Relaxed structures: Cmcm YGe3(021) on Pnma MoO3(100)

2 cells of YGe3(021) on 6 of MoO3(100), with [100] along [001]; the film is strained by −1.4% and −2.4% in the plane and +1.4% along its normal. The learned potential PET-MAD placed the film on the substrate, for up to three pairs of terminations. DFT then relaxed up to 6 Å on each side of the interface, with the rest of the substrate held and the rest of the film rigid, and the same atoms of each slab alone.

The interface (48 Ge, 36 Mo, 108 O and 16 Y atoms), relaxed in r2SCAN+rVV10:
208
Lattice="0 3.9015 0 -22.1212 0 0 0 0 48" pbc="T T F"
O -21.202 0.112 6.583
O -17.515 0.112 6.583
O -13.828 0.112 6.583
O -10.141 0.112 6.583
O -6.455 0.112 6.583
O -2.768 0.112 6.583
Mo -21.202 0.282 8.24
Mo -17.515 0.282 8.24
Mo -13.828 0.282 8.24
Mo -10.141 0.282 8.24
Mo -6.454 0.282 8.24
Mo -2.768 0.282 8.24
O -21.203 2.015 8.456
O -17.516 2.015 8.456
O -13.829 2.015 8.456
O -10.143 2.015 8.456
O -6.456 2.015 8.456
O -2.769 2.015 8.456
O -19.36 3.886 8.781
O -15.673 3.886 8.781
O -11.986 3.886 8.781
O -8.299 3.886 8.781
O -4.612 3.886 8.781
O -0.925 3.886 8.781
O -21.204 0.001 10.618
O -17.517 0.001 10.618
O -13.83 0.001 10.618
O -10.143 0.001 10.618
O -6.456 0.001 10.618
O -2.769 0.001 10.618
O -19.361 1.88 10.918
O -15.674 1.88 10.918
O -11.987 1.88 10.918
O -8.3 1.88 10.918
O -4.614 1.88 10.918
O -0.927 1.88 10.918
Mo -19.357 3.609 11.146
Mo -15.67 3.609 11.146
Mo -11.983 3.609 11.146
Mo -8.297 3.609 11.146
Mo -4.61 3.609 11.146
Mo -0.923 3.609 11.146
O -19.356 3.767 12.81
O -15.669 3.767 12.81
O -11.982 3.767 12.81
O -8.296 3.767 12.81
O -4.609 3.767 12.81
O -0.922 3.767 12.81
O -21.2 1.817 13.405
O -17.513 1.817 13.405
O -13.826 1.817 13.405
O -10.139 1.817 13.405
O -6.452 1.817 13.405
O -2.765 1.817 13.405
Mo -21.2 1.651 15.071
Mo -17.513 1.651 15.071
Mo -13.826 1.651 15.071
Mo -10.139 1.651 15.071
Mo -6.452 1.651 15.071
Mo -2.765 1.651 15.071
O -21.2 3.819 15.294
O -17.513 3.819 15.294
O -13.826 3.819 15.294
O -10.139 3.819 15.294
O -6.452 3.819 15.294
O -2.765 3.819 15.294
O -19.356 1.95 15.602
O -15.669 1.95 15.602
O -11.982 1.95 15.602
O -8.296 1.95 15.602
O -4.609 1.95 15.602
O -0.922 1.95 15.602
O -21.2 1.951 17.422
O -17.513 1.951 17.422
O -13.826 1.951 17.422
O -10.139 1.951 17.422
O -6.452 1.951 17.422
O -2.765 1.951 17.422
O -19.356 0.082 17.73
O -15.669 0.082 17.73
O -11.982 0.082 17.73
O -8.296 0.082 17.73
O -4.609 0.082 17.73
O -0.922 0.082 17.73
Mo -19.356 2.25 17.953
Mo -15.669 2.25 17.953
Mo -11.982 2.25 17.953
Mo -8.296 2.25 17.953
Mo -4.609 2.25 17.953
Mo -0.922 2.25 17.953
O -19.356 2.085 19.619
O -15.669 2.085 19.619
O -11.982 2.085 19.619
O -8.296 2.085 19.619
O -4.609 2.085 19.619
O -0.922 2.085 19.619
O -21.2 0.134 20.213
O -17.513 0.134 20.213
O -13.826 0.134 20.213
O -10.139 0.134 20.213
O -6.452 0.134 20.213
O -2.765 0.134 20.213
Mo -21.191 0.304 21.875
Mo -17.499 0.303 21.871
Mo -13.855 0.275 21.873
Mo -10.118 0.282 21.875
Mo -6.431 0.261 21.875
Mo -2.8 0.264 21.877
O -10.079 2.042 22.075
O -6.419 2.003 22.122
O -2.796 2.005 22.098
O -21.214 2.051 22.066
O -17.533 2.074 22.1
O -13.852 2.065 22.086
O -0.949 0 22.445
O -11.978 0.124 22.448
O -8.235 0.002 22.493
O -19.342 0.098 22.499
O -15.705 0.13 22.505
O -4.625 3.862 22.482
O -10.142 0.01 24.125
O -21.247 3.893 24.097
O -13.812 0.141 24.235
O -2.756 3.799 24.206
O -17.502 0.151 24.51
O -6.412 3.759 24.488
Mo -11.963 0.289 24.635
O -8.282 1.84 24.591
O -0.937 1.819 24.59
O -19.377 2.051 24.606
O -11.963 2.076 24.593
Mo -0.913 3.58 24.618
O -4.564 1.74 24.679
O -15.647 2.162 24.684
Mo -8.32 3.625 24.714
Mo -19.383 3.848 24.717
Mo -15.629 0.384 24.866
Mo -4.563 3.508 24.86
O -19.727 0.145 26.419
O -11.813 0.166 26.421
O -8.664 3.741 26.425
O -0.76 3.716 26.406
O -15.432 0.336 26.588
O -4.37 3.543 26.583
Ge -0.359 0.801 27.919
Ge -6.488 1.127 27.852
Ge -17.554 2.724 27.862
Ge -11.413 3.05 27.918
Y -19.578 0.846 28.531
Y -8.515 3.008 28.532
Y -15.706 0.773 28.939
Ge -2.507 1.117 28.927
Ge -13.564 2.731 28.92
Y -4.646 3.076 28.936
Ge -10.403 0.934 29.734
Ge -21.468 2.915 29.729
Ge -12.803 0.806 30.341
Ge -6.818 1.029 30.253
Ge -17.88 2.815 30.26
Ge -1.744 3.04 30.346
Ge -20.89 0.931 31.392
Ge -9.832 2.915 31.393
Ge -4.646 0.98 31.529
Ge -15.706 2.861 31.53
Y -18.093 0.917 32.446
Y -7.033 2.922 32.444
Ge -0.971 0.937 32.5
Ge -12.031 2.905 32.503
Y -14.157 0.945 33.102
Y -3.097 2.895 33.102
Ge -9.1 0.946 33.277
Ge -20.16 2.896 33.277
Ge -5.466 0.94 33.989
Ge -16.527 2.891 33.989
Ge -11.39 0.947 34.157
Ge -0.329 2.897 34.157
Ge -19.521 0.946 35.119
Ge -8.461 2.897 35.119
Ge -3.328 0.95 35.289
Ge -14.388 2.901 35.289
Ge -21.811 0.941 36.002
Ge -10.75 2.892 36.002
Y -16.752 0.942 36.174
Y -5.691 2.893 36.174
Y -12.822 0.943 36.801
Y -1.761 2.894 36.801
Ge -7.794 0.941 36.863
Ge -18.854 2.892 36.863
Ge -4.147 0.944 37.697
Ge -15.207 2.895 37.697
Ge -10.059 0.948 37.808
Ge -21.119 2.899 37.808
Ge -18.134 0.947 38.9
Ge -7.073 2.897 38.9
Ge -2.02 0.944 39.001
Ge -13.081 2.895 39.001
Ge -20.459 0.938 39.684
Ge -9.398 2.889 39.684
Y -15.253 0.942 39.978
Y -4.192 2.893 39.978
Y -11.408 0.941 40.506
Ge -6.386 0.945 40.472
Ge -17.446 2.896 40.472
Y -0.347 2.892 40.506
Ge -8.633 0.94 41.346
Ge -19.693 2.89 41.346
Ge -2.383 0.943 41.45
Ge -13.443 2.894 41.45

The strained slab of Cmcm YGe3(021) alone (48 Ge and 16 Y atoms), relaxed in r2SCAN+rVV10:
64
Lattice="0 3.9015 0 -22.1212 0 0 0 0 26.88" pbc="T T F"
Ge -6.357 0.937 6.648
Ge -0.121 0.936 6.619
Ge -17.418 2.887 6.648
Ge -11.182 2.887 6.619
Y -19.457 0.936 7.508
Y -8.396 2.887 7.508
Ge -2.35 0.936 7.583
Ge -13.411 2.886 7.583
Y -15.615 0.936 8.088
Y -4.554 2.887 8.088
Ge -10.449 0.938 8.399
Ge -21.509 2.888 8.399
Ge -6.791 0.936 9.079
Ge -17.851 2.887 9.079
Ge -12.784 0.934 9.17
Ge -1.723 2.886 9.17
Ge -20.858 0.937 10.231
Ge -9.797 2.888 10.231
Ge -4.63 0.937 10.366
Ge -15.691 2.888 10.366
Ge -0.975 0.938 11.232
Ge -12.036 2.889 11.232
Y -18.097 0.936 11.256
Y -7.036 2.887 11.256
Y -14.146 0.937 11.904
Y -3.085 2.888 11.904
Ge -9.088 0.938 12.079
Ge -20.149 2.889 12.079
Ge -5.455 0.933 12.791
Ge -16.516 2.883 12.791
Ge -11.379 0.939 12.959
Ge -0.318 2.89 12.959
Ge -19.51 0.939 13.921
Ge -8.45 2.89 13.921
Ge -3.316 0.943 14.091
Ge -14.377 2.893 14.091
Ge -21.799 0.933 14.804
Ge -10.739 2.884 14.804
Y -16.741 0.934 14.976
Y -5.68 2.885 14.976
Y -12.811 0.935 15.603
Y -1.75 2.886 15.603
Ge -7.782 0.934 15.665
Ge -18.843 2.884 15.665
Ge -4.136 0.936 16.499
Ge -15.196 2.887 16.499
Ge -10.048 0.94 16.61
Ge -21.108 2.891 16.61
Ge -18.122 0.939 17.701
Ge -7.062 2.89 17.701
Ge -2.009 0.936 17.803
Ge -13.07 2.887 17.803
Ge -20.448 0.93 18.485
Ge -9.387 2.881 18.485
Y -15.242 0.934 18.78
Y -4.181 2.885 18.78
Y -11.397 0.933 19.307
Ge -6.374 0.937 19.274
Ge -17.435 2.888 19.274
Y -0.336 2.884 19.307
Ge -8.622 0.932 20.148
Ge -19.682 2.883 20.148
Ge -2.371 0.935 20.252
Ge -13.432 2.886 20.252
